Relaxed structures from a DFT study of amorphous Rh2Si; melt-quenched

They can include metastable forms, forms that only their symmetry keeps from distorting, and reference structures, such as a clean host or a free molecule. Many lattices were held, and may come from another functional. Learned potentials proposed many of the starting structures, and made any amorphous part.

A cell of the glass (94 Rh and 47 Si atoms), relaxed in PBEsol with its volume free:
141
Lattice="12.3966 0 0 0 12.3966 0 0 0 12.3966" pbc="T T T"
Rh 7.197 1.028 0.138
Si 11.914 2.914 0.136
Rh 4.593 1.69 0.267
Rh 7.335 3.769 0.259
Rh 6.818 10.847 0.447
Si 11.294 8.115 0.472
Rh 4.062 8.255 0.488
Rh 1.22 8.916 0.456
Rh 1.675 1.782 0.647
Rh 1.486 11.479 0.598
Si 7.99 6.14 0.719
Rh 5.655 6.026 0.794
Rh 9.886 4.741 1.185
Rh 4.097 11.004 1.289
Rh 0.331 4.699 1.482
Rh 10.639 10.241 1.476
Si 5.212 3.91 1.574
Si 2.145 6.897 1.568
Si 10.413 0.433 1.749
Si 8.344 9.651 1.755
Si 5.722 0.134 1.938
Si 8.694 2.748 1.942
Rh 9.537 7.502 2.046
Rh 2.993 4.402 2.089
Rh 8.262 12.231 2.25
Rh 10.993 2.66 2.437
Rh 6.515 2.282 2.547
Rh 6.767 7.864 2.464
Rh 0.239 0.513 2.551
Rh 12.252 7.966 2.599
Si 4.7 9.098 2.664
Rh 3.57 1.125 2.771
Si 1.172 2.695 2.781
Rh 7.536 5.052 2.761
Si 2.286 11.528 2.791
Si 11.149 5.761 2.866
Rh 2.406 8.989 2.934
Rh 4.227 6.776 2.99
Rh 6.445 10.511 3.158
Rh 1.447 6.108 3.653
Si 10.643 9.236 3.734
Rh 0.355 10.455 3.696
Rh 10.392 11.608 3.863
Rh 5.265 4.284 4.041
Rh 9.005 1.685 4.134
Rh 12.315 4.111 4.246
Rh 9.633 4.395 4.264
Si 6.644 6.471 4.341
Rh 4.013 11.004 4.287
Rh 6.048 0.411 4.429
Rh 8.409 9.204 4.365
Rh 2.617 3.288 4.516
Si 7.343 3.272 4.646
Si 4.498 2.058 4.742
Si 8.196 11.699 4.679
Rh 1.718 0.304 4.847
Si 3.432 5.503 4.829
Rh 10.721 7.081 4.836
Rh 11.595 1.536 4.925
Rh 5.568 8.572 4.861
Si 2.018 9.982 5.246
Rh 2.93 7.723 5.445
Si 0.57 7.329 5.523
Si 11.961 11.755 5.652
Si 1.042 2.529 6.026
Rh 11.863 9.39 6.116
Rh 6.529 10.703 6.137
Rh 8.041 6.881 6.202
Rh 1.395 5.182 6.263
Rh 5.334 6.349 6.347
Si 9.631 8.652 6.349
Si 9.89 5.452 6.388
Rh 7.803 0.828 6.519
Rh 5.892 2.618 6.529
Rh 9.628 11.062 6.511
Si 4.647 12.121 6.469
Si 9.93 1.632 6.615
Rh 8.477 3.587 6.658
Rh 11.367 3.581 6.737
Rh 3.228 1.595 6.783
Rh 3.795 4.235 6.816
Rh 3.794 9.892 6.862
Rh 1.366 11.285 7.192
Si 5.762 8.459 7.317
Rh 11.753 6.284 7.505
Si 3.088 6.454 7.529
Si 7.023 5.274 7.656
Rh 1.359 8.328 7.671
Rh 11.54 0.46 7.857
Rh 7.987 9.165 7.924
Si 7.787 11.536 8.216
Rh 1.57 3.385 8.254
Rh 5.946 0.704 8.397
Si 1.465 1.028 8.42
Si 11.962 10.4 8.422
Rh 10.543 8.531 8.559
Rh 9.262 5.675 8.802
Rh 5.601 10.463 8.769
Rh 3.5 12.178 8.843
Rh 9.903 2.637 8.923
Rh 4.474 2.782 8.863
Si 11.887 4.26 8.895
Si 2.42 10.031 8.919
Rh 7.098 3.363 9.015
Rh 5.054 5.576 8.958
Rh 3.711 8.056 9.117
Rh 9.854 11.138 9.303
Rh 1.547 6.132 9.352
Rh 6.293 8.054 9.687
Si 3.114 4.409 9.791
Si 11.462 6.719 9.828
Si 8.615 7.809 9.89
Rh 8.059 0.795 10.039
Rh 12.347 2.06 10.032
Rh 0.962 11.692 10.058
Si 10.467 0.727 10.238
Rh 0.294 8.875 10.218
Rh 2.582 1.857 10.442
Rh 7.663 10.338 10.445
Si 5.977 1.975 10.65
Si 8.666 3.832 10.649
Rh 7.296 5.792 10.782
Rh 5.345 12.042 10.896
Rh 10.915 4.449 10.957
Si 2.259 7.844 11.016
Si 4.961 6.773 11.07
Rh 3.157 10.124 11.101
Rh 1.188 4.052 11.204
Rh 5.072 4.109 11.213
Rh 10.045 9.344 11.258
Si 5.455 9.539 11.343
Rh 9.836 6.703 11.649
Si 3.124 0.023 11.694
Si 11.997 10.554 11.777
Rh 0.28 6.496 11.865
Rh 2.976 5.846 12.023
Rh 9.302 11.802 12.052
Rh 11.809 0.492 12.248
Rh 9.642 2.197 12.154
Rh 7.544 8.282 12.232
Si 3.121 3.474 12.361

A cell of the glass (94 Rh and 47 Si atoms), relaxed in PBEsol with its volume free:
141
Lattice="12.3856 0 0 0 12.3856 0 0 0 12.3856" pbc="T T T"
Rh 11.306 3.557 0.009
Rh 7.913 7.728 0.031
Rh 12.233 10.38 0.02
Si 10.255 8.507 0.067
Rh 7.523 0.835 0.217
Rh 1.632 1.784 0.441
Si 2.563 5.951 0.381
Rh 10.153 6.187 0.422
Rh 11.555 0.6 0.471
Si 1.818 11.737 0.479
Si 1.325 8.549 0.607
Rh 3.795 3.57 0.675
Rh 3.408 9.712 0.736
Rh 5.336 11.503 0.899
Si 5.005 1.479 1.013
Rh 9.066 2.815 0.962
Rh 4.502 7.016 1.052
Rh 0.356 6.276 1.155
Rh 9.696 10.48 1.179
Rh 6.45 3.424 1.462
Si 0.705 3.994 1.479
Rh 6.431 9.062 1.861
Si 8.59 4.917 2.036
Si 11.173 2.148 2.119
Si 7.52 11.178 2.077
Rh 6.9 6.437 2.163
Rh 11.79 8.822 2.156
Si 11.563 11.366 2.203
Rh 3.374 0.29 2.347
Rh 9.337 0.536 2.295
Rh 9.047 8.229 2.386
Si 4.963 5.109 2.54
Si 2.38 2.447 2.566
Rh 1.573 10.562 2.597
Rh 10.785 4.428 2.705
Rh 2.595 5.03 2.678
Si 10.806 6.756 2.731
Rh 2.193 7.862 2.727
Rh 6.546 0.88 2.765
Si 4.189 9.295 2.872
Rh 0.604 0.72 3.023
Rh 4.535 2.855 3.25
Rh 8.434 3.049 3.539
Rh 0.588 3.286 3.731
Rh 4.719 7.171 3.819
Rh 5.784 10.773 3.785
Rh 8.974 10.536 4
Rh 0.291 6.001 4.052
Rh 8.883 6.148 4.169
Rh 7.174 8.326 4.231
Si 0.691 8.917 4.2
Si 8.443 0.719 4.405
Rh 10.789 1.919 4.382
Rh 6.429 4.781 4.352
Rh 11.812 10.891 4.417
Si 4.769 0.448 4.461
Si 2.6 6.446 4.715
Rh 10.777 8.215 4.652
Rh 2.634 1.528 4.803
Si 1.793 11.621 4.793
Rh 3.016 9.556 4.95
Rh 6.483 2.249 4.979
Si 10.089 4.121 5.024
Si 4.532 3.642 5.52
Rh 2.255 4.197 5.485
Si 7.229 10.207 5.637
Si 6.691 6.634 5.745
Rh 0.222 0.739 5.864
Rh 10.057 12.328 5.913
Rh 0.82 7.671 6.111
Si 10.306 10.001 6.104
Rh 10.903 5.99 6.183
Rh 7.174 0.127 6.293
Rh 8.85 2.396 6.254
Rh 4.395 5.963 6.287
Rh 5.355 8.632 6.334
Rh 4.881 11.237 6.271
Rh 12.074 3.299 6.43
Rh 8.622 8.208 6.52
Rh 4.688 1.486 6.684
Rh 8.409 5.04 6.686
Si 0.697 5.419 6.726
Si 3.02 7.977 6.777
Rh 0.769 10.309 6.778
Si 2.223 2.351 7.111
Rh 2.597 12.308 7.058
Rh 6.21 3.805 7.188
Si 10.22 3.805 7.805
Rh 11.086 8.482 7.792
Si 8.813 0.347 7.897
Rh 7.044 10.394 7.951
Si 0.367 12.245 8.036
Rh 10.919 1.414 8.132
Si 9.507 6.556 8.068
Rh 6.54 6.697 8.172
Rh 3.404 9.885 8.18
Rh 10.603 11.104 8.232
Rh 2.047 4.568 8.375
Si 4.621 5.011 8.428
Si 6.196 1.904 8.603
Rh 1.286 8.314 8.647
Si 9.034 9.357 8.622
Si 5.44 8.817 8.734
Rh 11.998 6.226 8.771
Rh 3.718 7.119 8.819
Rh 5.184 12.23 8.798
Rh 8.357 2.539 8.882
Rh 4.005 2.77 8.91
Rh 1.636 1.511 9.328
Rh 12.06 3.583 9.325
Si 2.872 11.85 9.356
Si 12.167 9.765 9.673
Rh 6.483 4.378 9.863
Rh 9.536 4.792 9.862
Si 1.676 6.283 10.021
Rh 8.022 12.207 9.973
Rh 7.354 8.795 10.084
Si 7.814 6.417 10.187
Rh 9.89 7.506 10.217
Rh 12.041 12.102 10.293
Rh 3.742 4.964 10.645
Rh 4.723 10.2 10.617
Rh 10.007 10.187 10.732
Rh 10.001 1.758 10.772
Rh 5.564 6.915 10.838
Rh 1.922 10.285 10.757
Si 0.019 2 10.983
Si 3.019 2.602 11.017
Si 11.566 5.502 10.996
Rh 0.079 7.82 11.147
Si 5.936 12.193 11.076
Rh 5.511 2.183 11.171
Si 7.903 2.866 11.233
Rh 2.976 7.805 11.279
Rh 3.488 0.254 11.429
Rh 1.32 4.35 11.511
Si 9.526 12.165 11.86
Rh 7.438 10.474 12.044
Rh 7.86 5.035 12.166
Si 5.584 8.783 12.163
Si 5.533 5.048 12.27

A cell of the glass (94 Rh and 47 Si atoms), relaxed in PBEsol with its volume free:
141
Lattice="12.4041 0 0 0 12.4041 0 0 0 12.4041" pbc="T T T"
Rh 9.631 1.349 0.009
Rh 7.114 7.841 0.017
Rh 2.757 2.901 0.078
Si 5.217 11.698 0.193
Rh 3.237 7.96 0.287
Rh 4.382 5.439 0.427
Rh 9.206 5.93 0.367
Rh 0.261 1.248 0.694
Rh 9.396 9.296 0.66
Rh 1.237 5.732 0.821
Rh 11.486 7.297 0.782
Si 8.771 11.725 0.922
Rh 4.742 1.364 1.135
Rh 1.142 9.915 1.119
Rh 11.137 11.44 1.148
Rh 6.162 3.679 1.244
Rh 5.309 9.57 1.46
Si 0.893 3.421 1.599
Rh 8.727 3.413 1.633
Rh 3.177 11.605 1.824
Si 10.768 2.273 1.918
Rh 11.265 4.671 1.864
Rh 7.106 6.184 2.114
Si 3.161 6.6 2.144
Rh 6.706 11.877 2.104
Si 7.337 8.604 2.218
Si 11.329 9.128 2.155
Si 0.91 11.978 2.246
Si 3.184 9.245 2.391
Si 6.854 1.81 2.483
Rh 2.987 4.28 2.477
Rh 9.512 7.561 2.631
Rh 1.123 7.804 2.582
Rh 2.242 1.708 2.766
Rh 9.023 0.868 2.908
Si 5.198 5.206 2.928
Si 9.132 5.261 2.977
Rh 8.919 10.462 3.129
Si 4.225 0.501 3.425
Rh 11.952 1.052 3.483
Rh 4.907 2.856 3.537
Rh 4.927 7.589 3.471
Si 0.017 6.058 3.551
Rh 11.939 10.63 3.765
Rh 0.624 3.778 4.02
Rh 10.08 3.227 4.123
Rh 7.332 4.047 4.066
Si 6.735 10.467 4.116
Rh 4.458 10.646 4.054
Rh 2.424 6.191 4.363
Rh 2.012 11.876 4.424
Si 10.127 8.962 4.467
Si 10.337 12.159 4.534
Rh 6.217 0.614 4.591
Rh 7.717 8.184 4.551
Rh 2.505 8.935 4.637
Rh 10.381 6 4.82
Si 1.199 1.622 5.04
Si 3.027 3.941 4.982
Rh 12.228 8.134 5.014
Si 8.318 2.025 5.052
Rh 5.111 5.281 5.267
Rh 3.542 1.578 5.448
Si 7.998 5.841 5.379
Rh 8.267 11.73 5.497
Si 4 7.46 5.7
Si 0.864 10.249 5.693
Si 5.723 2.678 5.75
Si 11.327 3.927 5.931
Rh 5.575 9.301 6.002
Rh 0.374 5.741 6.06
Rh 11.709 0.863 6.287
Rh 10.722 10.662 6.348
Rh 9.745 7.958 6.522
Si 7.921 9.475 6.58
Rh 3.161 10.625 6.637
Rh 1.42 3.265 6.699
Rh 7.04 4.184 6.948
Rh 2.986 5.598 7.001
Rh 7.012 7.106 7.045
Rh 7.23 1.363 7.055
Rh 9.686 2.555 7.067
Rh 1.844 0.532 7.222
Rh 9.389 5.394 7.348
Rh 1.772 8.097 7.312
Si 11.862 8.767 7.327
Si 9.486 0.086 7.422
Rh 4.287 3.387 7.454
Rh 4.582 0.393 7.609
Rh 6.887 11.234 7.796
Rh 4.606 7.472 7.928
Rh 0.62 10.756 7.906
Si 4.849 10.111 8.097
Rh 11.624 4.192 8.254
Si 1.01 5.794 8.271
Si 0.046 1.982 8.367
Si 5.382 5.305 8.375
Rh 11.316 6.886 8.468
Rh 9.259 9.92 8.542
Si 8.725 7.422 8.606
Si 3.035 1.878 8.722
Si 8.646 3.62 8.934
Rh 11.309 12.372 8.902
Si 6.22 0.716 9.294
Rh 6.436 2.957 9.291
Rh 2.74 11.462 9.316
Rh 8.609 0.961 9.436
Rh 1.706 3.734 9.405
Rh 6.649 8.823 9.411
Si 1.492 9.301 9.44
Rh 7.369 5.744 9.592
Rh 2.72 6.569 9.581
Rh 11.439 9.357 9.7
Rh 3.738 8.955 9.803
Si 7.798 11.087 9.929
Rh 10.616 2.603 10.05
Rh 4.19 4.141 10.145
Rh 9.935 5.289 10.186
Rh 5.333 11.16 10.22
Rh 1.252 1.272 10.353
Rh 0.277 5.754 10.536
Rh 4.134 1.166 10.667
Rh 5.154 6.708 10.666
Rh 9.026 8.078 10.748
Si 11.135 7.326 10.887
Rh 9.861 11.197 11.046
Rh 0.688 11.167 11.107
Si 11.437 0.584 11.162
Rh 7.989 3.589 11.411
Si 2.492 5.137 11.407
Rh 1.038 8.207 11.39
Rh 6.883 0.904 11.649
Si 5.47 2.883 11.618
Si 5.243 8.929 11.576
Rh 0.221 3.532 11.69
Rh 3.248 10.562 11.829
Si 10.308 3.922 12.093
Si 6.824 5.542 12.055
Si 11.541 9.609 12.056
Rh 7.251 10.479 12.052
Si 2.487 0.434 12.268
